Relaxed structures: YInSe2

One point defect at a time was put into YInSe2: Se vacancy; Y vacancy; H interstitial. The perfect cell has 28 atoms. Its lattice was held, and the atoms relaxed.

A neutral Se vacancy in YInSe2 (R-3m), 28-atom cell, relaxed in r2SCAN (VASP):
{"group": "R3", "cell": {"a": 10.947, "c": 23.155}, "sites": [["In", "3a", 0, 0, 0.4923], ["In", "9b", 0.0353, 0.8528, 0.1988], ["In", "9b", 0.1398, 0.4258, 0.4917], ["Se", "3a", 0, 0, 0.7312], ["Se", "9b", 0.0484, 0.812, 0.3982], ["Se", "9b", 0.0499, 0.8091, 0.9273], ["Se", "9b", 0.1419, 0.4245, 0.2601], ["Se", "9b", 0.1447, 0.4265, 0.7315], ["Y", "3a", 0, 0, 0.9979], ["Y", "9b", 0.0471, 0.8082, 0.6629], ["Y", "9b", 0.1358, 0.4195, 0.0015]]}

A neutral Se vacancy in YInSe2 (R-3m), 28-atom cell, relaxed in PBEsol (VASP):
{"group": "R3", "cell": {"a": 10.748, "c": 22.803}, "sites": [["In", "3a", 0, 0, 0.5049], ["In", "9b", 0.0503, 0.2405, 0.1726], ["In", "9b", 0.1793, 0.7045, 0.4767], ["Se", "3a", 0, 0, 0.2663], ["Se", "9b", 0.0492, 0.2414, 0.4073], ["Se", "9b", 0.0503, 0.2389, 0.9325], ["Se", "9b", 0.1429, 0.7175, 0.7404], ["Se", "9b", 0.1441, 0.7138, 0.2656], ["Y", "3a", 0, 0, 0.0023], ["Y", "9b", 0.0488, 0.2459, 0.6648], ["Y", "9b", 0.1408, 0.7129, 0.0029]]}

A neutral Y vacancy in YInSe2 (R-3m), 28-atom cell, relaxed in r2SCAN (VASP):
{"group": "R-3", "cell": {"a": 10.947, "c": 23.155}, "sites": [["In", "3b", 0, 0, 0.5], ["In", "18f", 0.0408, 0.807, 0.178], ["Se", "6c", 0, 0, 0.2652], ["Se", "18f", 0.0476, 0.8079, 0.4035], ["Se", "18f", 0.0552, 0.8001, 0.924], ["Y", "18f", 0.0515, 0.805, 0.6649]]}

A neutral Y vacancy in YInSe2 (R-3m), 28-atom cell, relaxed in PBEsol (VASP):
{"group": "R-3", "cell": {"a": 10.748, "c": 22.803}, "sites": [["In", "3b", 0, 0, 0.5], ["In", "18f", 0.0409, 0.2333, 0.1703], ["Se", "6c", 0, 0, 0.2631], ["Se", "18f", 0.0462, 0.2395, 0.4054], ["Se", "18f", 0.054, 0.2535, 0.9222], ["Y", "18f", 0.0511, 0.2445, 0.6656]]}

A neutral H interstitial in YInSe2 (R-3m), 28-atom cell, relaxed in r2SCAN (VASP):
{"group": "R3", "cell": {"a": 10.947, "c": 23.155}, "sites": [["H", "3a", 0, 0, 0.4962], ["In", "3a", 0, 0, 0.6494], ["In", "9b", 0.0426, 0.8066, 0.3031], ["In", "9b", 0.1433, 0.4306, 0.6402], ["Se", "3a", 0, 0, 0.3865], ["Se", "3a", 0, 0, 0.8753], ["Se", "9b", 0.0501, 0.8089, 0.072], ["Se", "9b", 0.0515, 0.7972, 0.5452], ["Se", "9b", 0.1355, 0.4304, 0.8759], ["Se", "9b", 0.1435, 0.4221, 0.4041], ["Y", "3a", 0, 0, 0.1398], ["Y", "9b", 0.054, 0.8143, 0.8062], ["Y", "9b", 0.1613, 0.45, 0.1416]]}

A neutral H interstitial in YInSe2 (R-3m), 28-atom cell, relaxed in PBEsol (VASP):
{"group": "R3", "cell": {"a": 10.748, "c": 22.803}, "sites": [["H", "3a", 0, 0, 0.5025], ["In", "3a", 0, 0, 0.3561], ["In", "9b", 0.0452, 0.2352, 0.0258], ["In", "9b", 0.1391, 0.7092, 0.3628], ["Se", "3a", 0, 0, 0.1232], ["Se", "3a", 0, 0, 0.6131], ["Se", "9b", 0.0393, 0.2369, 0.7892], ["Se", "9b", 0.055, 0.2456, 0.2644], ["Se", "9b", 0.131, 0.7181, 0.1198], ["Se", "9b", 0.1423, 0.7165, 0.5964], ["Y", "3a", 0, 0, 0.8597], ["Y", "9b", 0.0445, 0.218, 0.5252], ["Y", "9b", 0.1477, 0.7201, 0.8608]]}
